Relaxed structures from a DFT study of these cases:
- the reaction Zr* + Htfac(g) → Zr(tfac)* + H* (on O) (tfac = trifluoroacetylacetonate) at a top Zr atom (originally bonded to 6 O) on bare monoclinic ZrO2(-111)
- a top Zr atom (originally bonded to 6 O) carrying 1 tfac (the surface has 1 H on its O atoms; tfac = trifluoroacetylacetonate) on bare monoclinic ZrO2(-111)

They can include metastable forms and reference structures, such as a clean host or a free molecule. Learned potentials proposed many of the starting structures, and made any amorphous part.

A slab (C5F3H5O74Zr36), relaxed in r2SCAN+rVV10 with the first 36 atoms held:
123
Lattice="11.9703 0 0 -4.9808 11.1149 0 0 0 27.5" pbc="T T F"
O 8.003 3.232 6
O 2.352 6.937 6
O -3.298 10.642 6
O 10.682 0.442 6.446
O 5.031 4.147 6.446
O -0.619 7.852 6.446
O 4.436 0.532 6.537
O -1.214 4.237 6.537
O 5.106 7.942 6.537
O 8.232 0.659 6.926
Zr 9.528 2.347 6.899
O 2.582 4.364 6.926
Zr 3.877 6.052 6.899
O -3.069 8.069 6.926
Zr -1.773 9.757 6.899
O 1.8 2.027 7.142
O 8.12 5.732 7.142
O 2.47 9.437 7.142
Zr 3.832 2.599 7.155
Zr -1.819 6.304 7.155
Zr 4.501 10.009 7.155
Zr 6.307 0.128 7.431
Zr 0.589 0.353 7.428
Zr 0.657 3.833 7.431
Zr 6.909 4.058 7.428
Zr 6.976 7.538 7.431
Zr 1.258 7.763 7.428
O 5.876 2.143 7.948
O 0.226 5.848 7.948
O 6.546 9.553 7.948
O -0.562 2.257 8.149
O 5.758 5.962 8.149
O 0.108 9.667 8.149
O 8.593 3.098 8.498
O 2.943 6.803 8.498
O -2.708 10.508 8.498
O 3.775 2.961 9.13
O -1.878 6.64 9.138
O 4.444 10.38 9.14
O 6.697 0.21 9.514
O 1.037 3.918 9.517
O 7.365 7.624 9.507
O 0.245 0.314 9.741
O 6.558 4.006 9.737
O 0.917 7.715 9.735
Zr -0.107 5.769 10.047
Zr 6.205 9.488 10.044
Zr 5.553 2.068 10.061
O 4.26 0.463 10.201
O 4.917 7.888 10.177
Zr -0.286 2.307 10.337
O -1.396 4.173 10.26
Zr 6.047 5.998 10.285
Zr 0.399 9.7 10.288
Zr 8.603 3.584 10.529
Zr 2.971 7.326 10.514
Zr -2.676 11.001 10.485
O 9.743 1.726 10.607
O 4.1 5.435 10.619
O -1.567 9.127 10.574
Zr 2.814 3.844 10.74
Zr -2.854 7.539 10.744
Zr 8.441 0.141 10.778
O 1.793 1.883 11.066
O 8.101 5.582 11.07
O 2.458 9.309 11.076
O 7.309 1.983 11.299
O 1.65 5.687 11.291
O -4.003 9.398 11.289
O 4.517 2.912 11.639
O -1.067 6.676 11.653
O 5.241 10.36 11.665
O 6.086 6.591 12.284
O 0.4 10.147 12.318
O -0.22 2.75 12.394
O 3.242 7.354 12.65
O -2.38 11.053 12.626
O 8.938 3.636 12.724
O -3.185 7.47 12.828
O 8.094 0.055 12.882
O 2.471 3.745 12.852
Zr 1.529 1.759 13.246
Zr 7.73 5.552 13.336
O 6.483 3.904 13.383
Zr 2.024 5.763 13.367
Zr 2.117 9.245 13.383
Zr -3.608 9.463 13.373
Zr 7.701 2.064 13.482
Zr 4.513 3.307 13.632
Zr -1.134 7.021 13.626
Zr 5.212 10.706 13.642
O 0.291 0.164 13.726
O 0.904 7.561 13.718
O 5.728 1.534 13.784
O 0.09 5.205 13.871
Zr 5.123 7.26 13.895
O 6.466 8.931 13.921
Zr -0.495 10.965 13.906
Zr -1.279 3.592 13.987
O 9.746 1.565 14.131
O 3.886 5.39 14.248
O -2.361 5.524 14.315
O -1.749 9.068 14.275
O 3.3 1.718 14.354
O 3.993 9.148 14.358
O 6.622 6.309 14.795
O 1.026 10.097 14.814
O 0.517 2.687 14.875
O 7.751 2.69 15.528
H 0.452 2.304 15.752
F 5.139 3.592 16.078
O 10.268 3.655 16.133
C 7.454 3.308 16.584
C 6.002 3.098 17.031
C 9.663 4.279 17.042
F 5.726 1.801 17.157
C 8.29 4.099 17.342
H -1.492 6.203 17.268
C -1.52 5.271 17.842
H -0.494 4.928 17.96
F 5.684 3.713 18.167
H 7.877 4.618 18.193
H -1.97 5.486 18.809

A slab (C5F3H5O74Zr36), relaxed in r2SCAN+rVV10 with the first 36 atoms held:
123
Lattice="11.9703 0 0 -4.9808 11.1149 0 0 0 27.5" pbc="T T F"
O 8.003 3.232 6
O 2.352 6.937 6
O -3.298 10.642 6
O 10.682 0.442 6.446
O 5.031 4.147 6.446
O -0.619 7.852 6.446
O 4.436 0.532 6.537
O -1.214 4.237 6.537
O 5.106 7.942 6.537
O 8.232 0.659 6.926
Zr 9.528 2.347 6.899
O 2.582 4.364 6.926
Zr 3.877 6.052 6.899
O -3.069 8.069 6.926
Zr -1.773 9.757 6.899
O 1.8 2.027 7.142
O 8.12 5.732 7.142
O 2.47 9.437 7.142
Zr 3.832 2.599 7.155
Zr -1.819 6.304 7.155
Zr 4.501 10.009 7.155
Zr 6.307 0.128 7.431
Zr 0.589 0.353 7.428
Zr 0.657 3.833 7.431
Zr 6.909 4.058 7.428
Zr 6.976 7.538 7.431
Zr 1.258 7.763 7.428
O 5.876 2.143 7.948
O 0.226 5.848 7.948
O 6.546 9.553 7.948
O -0.562 2.257 8.149
O 5.758 5.962 8.149
O 0.108 9.667 8.149
O 8.593 3.098 8.498
O 2.943 6.803 8.498
O -2.708 10.508 8.498
O 3.781 2.971 9.125
O -1.875 6.653 9.137
O 4.443 10.38 9.141
O 6.702 0.211 9.513
O 1.037 3.922 9.517
O 7.366 7.629 9.506
O 0.242 0.314 9.744
O 6.558 4.007 9.739
O 0.919 7.721 9.733
Zr -0.107 5.775 10.047
Zr 6.207 9.489 10.044
Zr 5.556 2.064 10.053
O 4.255 0.464 10.165
O -1.395 4.176 10.245
O 4.915 7.887 10.168
Zr -0.291 2.312 10.347
Zr 6.05 6.001 10.286
Zr 0.398 9.706 10.286
Zr 8.605 3.592 10.526
Zr 2.974 7.327 10.517
Zr -2.675 11.009 10.484
O 9.739 1.726 10.608
O 4.108 5.43 10.637
O -1.558 9.135 10.595
Zr 2.807 3.847 10.727
Zr -2.852 7.543 10.747
Zr 8.443 0.142 10.78
O 1.786 1.891 11.059
O 8.107 5.593 11.061
O 2.456 9.306 11.087
O 7.305 1.984 11.302
O 1.651 5.697 11.288
O -3.997 9.399 11.289
O 4.494 2.862 11.633
O -1.07 6.674 11.652
O 5.237 10.351 11.667
O 6.113 6.635 12.275
O 0.43 10.239 12.307
O -0.233 2.753 12.408
O -2.368 11.071 12.622
O 8.958 3.649 12.69
O 3.265 7.345 12.657
O 2.472 3.759 12.831
O -3.178 7.475 12.838
O 8.104 0.076 12.885
Zr 1.528 1.773 13.239
O 6.457 3.935 13.26
Zr 7.747 5.551 13.326
Zr 2.025 5.764 13.367
Zr 2.128 9.262 13.378
Zr -3.598 9.474 13.368
Zr 7.708 2.097 13.463
Zr 4.516 3.332 13.594
Zr -1.124 7.025 13.627
Zr 5.218 10.72 13.643
O 0.288 0.166 13.672
O 0.909 7.581 13.667
O 5.777 1.597 13.938
O 0.1 5.222 13.878
Zr 5.142 7.279 13.883
O 6.478 8.94 13.945
Zr -0.487 10.983 13.908
Zr -1.3 3.595 14.029
O 9.736 1.572 14.156
O 3.314 1.743 14.341
O 3.901 5.362 14.262
O -2.346 5.521 14.308
O -1.725 9.098 14.252
O 3.999 9.16 14.349
O 0.518 2.672 14.847
O 6.62 6.288 14.785
O 1.027 10.097 14.808
O 8.068 3.193 15.325
H 0.664 2.712 15.793
H 5.73 4.492 16.084
O -1.36 3.793 16.233
H 5.768 2.721 16.377
C 7.647 3.719 16.403
C 6.18 3.686 16.682
C 9.912 4.307 17.144
C 8.533 4.332 17.298
H 5.948 3.875 17.728
F 0.06 4.959 18.022
H 8.13 4.805 18.183
C -1.25 4.97 18.279
F -1.624 6.251 18.45
F -1.444 4.336 19.45

A slab (C5F3H5O74Zr36), relaxed in r2SCAN+rVV10 with the first 36 atoms held:
123
Lattice="11.9703 0 0 -4.9808 11.1149 0 0 0 27.5" pbc="T T F"
O 8.003 3.232 6
O 2.352 6.937 6
O -3.298 10.642 6
O 10.682 0.442 6.446
O 5.031 4.147 6.446
O -0.619 7.852 6.446
O 4.436 0.532 6.537
O -1.214 4.237 6.537
O 5.106 7.942 6.537
O 8.232 0.659 6.926
Zr 9.528 2.347 6.899
O 2.582 4.364 6.926
Zr 3.877 6.052 6.899
O -3.069 8.069 6.926
Zr -1.773 9.757 6.899
O 1.8 2.027 7.142
O 8.12 5.732 7.142
O 2.47 9.437 7.142
Zr 3.832 2.599 7.155
Zr -1.819 6.304 7.155
Zr 4.501 10.009 7.155
Zr 6.307 0.128 7.431
Zr 0.589 0.353 7.428
Zr 0.657 3.833 7.431
Zr 6.909 4.058 7.428
Zr 6.976 7.538 7.431
Zr 1.258 7.763 7.428
O 5.876 2.143 7.948
O 0.226 5.848 7.948
O 6.546 9.553 7.948
O -0.562 2.257 8.149
O 5.758 5.962 8.149
O 0.108 9.667 8.149
O 8.593 3.098 8.498
O 2.943 6.803 8.498
O -2.708 10.508 8.498
O 3.774 2.963 9.139
O -1.885 6.638 9.131
O 4.441 10.357 9.141
O 6.698 0.208 9.514
O 1.039 3.909 9.52
O 7.356 7.625 9.505
O 0.246 0.311 9.739
O 6.563 4.004 9.737
O 0.916 7.716 9.732
Zr 5.538 2.072 10.049
Zr 6.204 9.475 10.05
Zr -0.096 5.774 10.063
O 4.258 0.472 10.197
O 4.915 7.884 10.219
Zr -0.285 2.295 10.33
O -1.385 4.169 10.272
Zr 6.049 5.998 10.279
Zr 0.397 9.697 10.286
Zr 8.618 3.595 10.518
Zr 2.957 7.288 10.533
Zr -2.678 11.004 10.481
O 9.726 1.715 10.575
O 4.103 5.427 10.598
O -1.566 9.146 10.568
Zr -2.849 7.544 10.74
Zr 8.45 0.123 10.759
Zr 2.798 3.864 10.765
O 1.802 1.889 11.066
O 8.101 5.586 11.068
O 2.456 9.282 11.089
O 7.3 1.977 11.306
O 1.655 5.684 11.293
O -4.002 9.398 11.286
O -1.089 6.722 11.617
O 4.558 2.939 11.664
O 5.25 10.371 11.672
O 6.076 6.537 12.288
O 0.42 10.198 12.311
O -0.279 2.619 12.395
O -2.385 11.052 12.625
O 8.944 3.617 12.677
O 3.22 7.308 12.706
O -3.189 7.478 12.834
O 8.116 0.036 12.856
O 2.447 3.74 12.869
Zr 1.534 1.746 13.235
Zr 7.727 5.548 13.345
Zr 7.698 2.039 13.391
Zr 2.116 9.213 13.353
Zr -3.62 9.47 13.374
Zr 2.016 5.733 13.512
Zr 4.533 3.298 13.643
O 6.562 3.854 13.609
O -0.005 5.166 13.568
Zr -1.155 7.005 13.614
O 0.262 0.161 13.713
O 0.863 7.559 13.653
Zr 5.194 10.711 13.656
O 5.787 1.521 13.927
Zr 5.131 7.244 13.894
O 6.432 8.944 13.88
Zr -0.496 10.942 13.917
Zr -1.252 3.593 13.956
O 4.028 5.299 14.184
O 9.565 1.627 14.296
O 3.32 1.718 14.345
O -2.392 5.491 14.287
O -1.752 9.098 14.268
O 3.983 9.156 14.353
O 0.499 2.629 14.833
O 6.657 6.367 14.789
O 1.022 10.046 14.81
H 0.801 3.062 15.636
O 1.644 5.708 15.681
O -1.014 4.174 16.117
H 1.425 8.593 16.341
C 0.972 6.526 16.377
C -1.258 5.321 16.567
C -0.421 6.436 16.649
F 8.454 4.579 16.793
H 2.762 7.558 16.9
C 1.686 7.71 16.943
F 8.805 6.707 17.037
C 9.325 5.49 17.232
H -0.833 7.281 17.189
H 1.372 7.917 17.967
F 9.454 5.314 18.565
